Relaxed structures: Sn3O4

In Sn3O4, one O atom in 16 (site 1 of 2) was replaced by As or Br. All runs used one cell of 28 atoms, in which the atoms and the lattice relaxed.

Sn3O4 (P21/c), relaxed in r2SCAN+D3(BJ):
{"group": "P2_1/c", "cell": {"a": 8.157, "b": 4.849, "c": 5.756, "beta": 94.8}, "sites": [["O", "4e", 0.0963, 0.1976, 0.7247], ["O", "4e", 0.2308, 0.68, 0.5029], ["Sn", "2a", 0, 0, 0], ["Sn", "4e", 0.3255, 0.0013, 0.7091]]}

As substituting for O (site 1 of 2) in Sn3O4 (P21/c), 1 in 16, spin-polarized, relaxed in r2SCAN+D3(BJ):
28
Lattice="-0.436 4.9413 5.8177 -0.3619 -5.0776 5.9384 7.9441 -0.0585 0.0762" pbc="T T T"
Sn 7.932 -0.036 0.124
O 7.079 -1.082 1.737
Sn 5.222 -0.093 1.911
O 1.676 -1.746 2.902
O 5.877 1.546 3.008
Sn 2.729 -0.703 4.272
As 1.145 1.343 4.436
O 6.787 -1.655 4.636
O 6.792 3.482 4.573
Sn 5.002 2.401 4.739
Sn 5.026 -2.782 4.841
O 1.491 -1.31 5.838
Sn -0.369 -0.142 5.885
O 5.691 0.826 5.908
O 1.439 4.165 5.869
O 5.667 -4.299 6.079
Sn 2.058 2.372 6.864
O 0.217 -3.488 7.197
Sn 2.144 -2.64 7.26
O 0.226 1.327 7.301
O 6.488 -1.113 7.456
Sn 4.669 0.019 7.541
O 1.15 -1.358 8.617
Sn 7.261 -2.44 8.777
O 5.415 1.426 8.884
Sn 7.302 2.316 8.882
Sn 1.869 -0.023 10.02
O 0.006 0.902 10.17

As substituting for O (site 1 of 2) in Sn3O4 (P21/c), 1 in 16, spin-polarized, relaxed in rVV10:
28
Lattice="-0.4936 5.0478 5.9342 -0.3589 -5.187 6.0611 8.242 -0.1058 0.0605" pbc="T T T"
Sn 8.222 -0.093 0.091
O 7.37 -1.155 1.753
Sn 5.467 -0.17 1.929
O 1.729 -1.751 2.985
O 6.055 1.553 3.024
Sn 2.834 -0.701 4.396
As 1.121 1.38 4.512
O 7.018 3.497 4.638
O 7.079 -1.734 4.71
Sn 5.194 2.392 4.831
Sn 5.281 -2.877 4.954
O 1.551 -1.285 5.982
Sn -0.405 -0.138 6.003
O 5.889 0.768 6.013
O 1.418 4.254 5.968
O 5.913 -4.485 6.169
Sn 2.063 2.477 7.044
O 0.211 -3.577 7.339
Sn 2.174 -2.714 7.385
O 0.216 1.384 7.444
O 6.736 -1.19 7.584
Sn 4.888 -0.043 7.71
O 1.166 -1.444 8.812
Sn 7.502 -2.554 8.923
O 5.615 1.44 9.041
Sn 7.549 2.327 9.045
Sn 1.869 -0.018 10.193
O -0.03 0.92 10.365

As substituting for O (site 1 of 2) in Sn3O4 (P21/c), 1 in 16, spin-polarized, relaxed in r2SCAN+rVV10:
28
Lattice="-0.4396 4.9363 5.8119 -0.3682 -5.071 5.931 7.9297 -0.0564 0.0684" pbc="T T T"
Sn 7.92 -0.036 0.117
O 7.065 -1.082 1.729
Sn 5.208 -0.095 1.906
O 1.672 -1.744 2.897
O 5.861 1.545 2.998
Sn 2.724 -0.7 4.265
As 1.143 1.347 4.43
O 6.767 -1.649 4.623
O 6.777 3.481 4.561
Sn 4.984 2.406 4.726
Sn 5.009 -2.777 4.832
O 1.483 -1.311 5.827
Sn -0.374 -0.14 5.876
O 5.672 0.833 5.895
O 1.439 4.164 5.866
O 5.647 -4.295 6.067
Sn 2.055 2.368 6.859
O 0.206 -3.48 7.184
Sn 2.135 -2.639 7.251
O 0.222 1.322 7.295
O 6.463 -1.109 7.436
Sn 4.646 0.022 7.524
O 1.14 -1.351 8.602
Sn 7.237 -2.432 8.756
O 5.395 1.424 8.871
Sn 7.281 2.314 8.866
Sn 1.86 -0.02 10.007
O -0.002 0.902 10.159

Br substituting for O (site 1 of 2) in Sn3O4 (P21/c), 1 in 16, relaxed in r2SCAN+D3(BJ):
28
Lattice="-0.6344 4.8506 5.7482 -0.4244 -5.1221 5.9885 8.1354 -0.174 -0.0912" pbc="T T T"
O 7.29 -1.211 1.553
Sn 5.371 -0.311 1.611
O 5.984 1.31 2.773
Sn -0.174 -2.563 3.017
O 1.74 -1.782 3.061
Br 0.896 1.142 4.234
O 6.785 3.28 4.296
O 6.951 -1.758 4.452
Sn 2.91 -0.822 4.505
Sn 4.995 2.134 4.468
Sn 5.173 -2.94 4.603
O 5.813 0.668 5.709
O 1.198 4.008 5.84
Sn 7.682 -5.277 5.917
O 5.803 -4.438 5.885
O 1.313 -1.201 5.934
Sn -0.535 -0.241 5.973
Sn 1.946 2.372 6.989
O 0.068 -3.512 7.238
O 6.387 -1.326 7.243
O 0.114 1.273 7.222
Sn 1.982 -2.626 7.312
Sn 4.615 -0.148 7.274
Sn 7.171 -2.594 8.556
O 5.484 1.181 8.625
O 0.857 -1.467 8.705
Sn 1.657 -0.161 10.111
O -0.197 0.801 10.173

Br substituting for O (site 1 of 2) in Sn3O4 (P21/c), 1 in 16, relaxed in rVV10:
28
Lattice="-0.5464 5.0719 5.9148 -0.2962 -5.2806 6.1063 8.4019 -0.2042 0.0789" pbc="T T T"
Sn 8.384 -0.198 0.121
O 7.577 -1.285 1.782
Sn 5.673 -0.333 1.976
O 1.802 -1.822 3.092
O 6.275 1.388 3.082
Br 1.44 1.369 4.267
Sn 2.98 -0.913 4.571
O 7.198 3.35 4.646
O 7.238 -1.89 4.696
Sn 5.328 2.29 4.829
Sn 5.491 -3.111 5.006
O 1.549 -1.315 6.039
O 6.015 0.713 6.031
O 1.371 4.296 5.986
Sn 7.972 -0.381 6.12
O 6.126 -4.746 6.219
Sn 2.076 2.564 7.12
O 0.178 -3.607 7.396
O 0.241 1.445 7.383
Sn 2.152 -2.743 7.484
O 6.722 -1.347 7.587
Sn 4.947 -0.107 7.674
O 1.014 -1.417 8.795
Sn 7.593 -2.629 8.902
O 5.782 1.251 9.056
Sn 7.703 2.2 9.063
Sn 1.842 -0.09 10.227
O -0.036 0.88 10.406

Br substituting for O (site 1 of 2) in Sn3O4 (P21/c), 1 in 16, relaxed in r2SCAN+rVV10:
28
Lattice="-0.6271 4.8401 5.7439 -0.4271 -5.1112 5.9835 8.1086 -0.166 -0.0901" pbc="T T T"
Sn 8.082 -0.15 -0.07
O 7.263 -1.206 1.553
Sn 5.342 -0.307 1.613
O 5.962 1.308 2.778
Sn -0.174 -2.557 3.016
O 1.737 -1.77 3.053
Br 0.889 1.144 4.234
O 6.761 3.286 4.29
O 6.922 -1.743 4.45
Sn 2.911 -0.802 4.488
Sn 4.971 2.143 4.467
Sn 5.146 -2.925 4.606
O 5.793 0.684 5.715
O 1.206 3.991 5.832
O 5.778 -4.418 5.888
O 1.315 -1.204 5.919
Sn -0.533 -0.241 5.97
Sn 1.956 2.361 6.987
O 0.07 -3.509 7.232
O 6.357 -1.32 7.232
O 0.123 1.262 7.222
Sn 1.985 -2.624 7.3
Sn 4.585 -0.137 7.273
Sn 7.143 -2.582 8.548
O 5.464 1.182 8.627
O 0.858 -1.463 8.691
Sn 1.665 -0.163 10.099
O -0.189 0.801 10.166
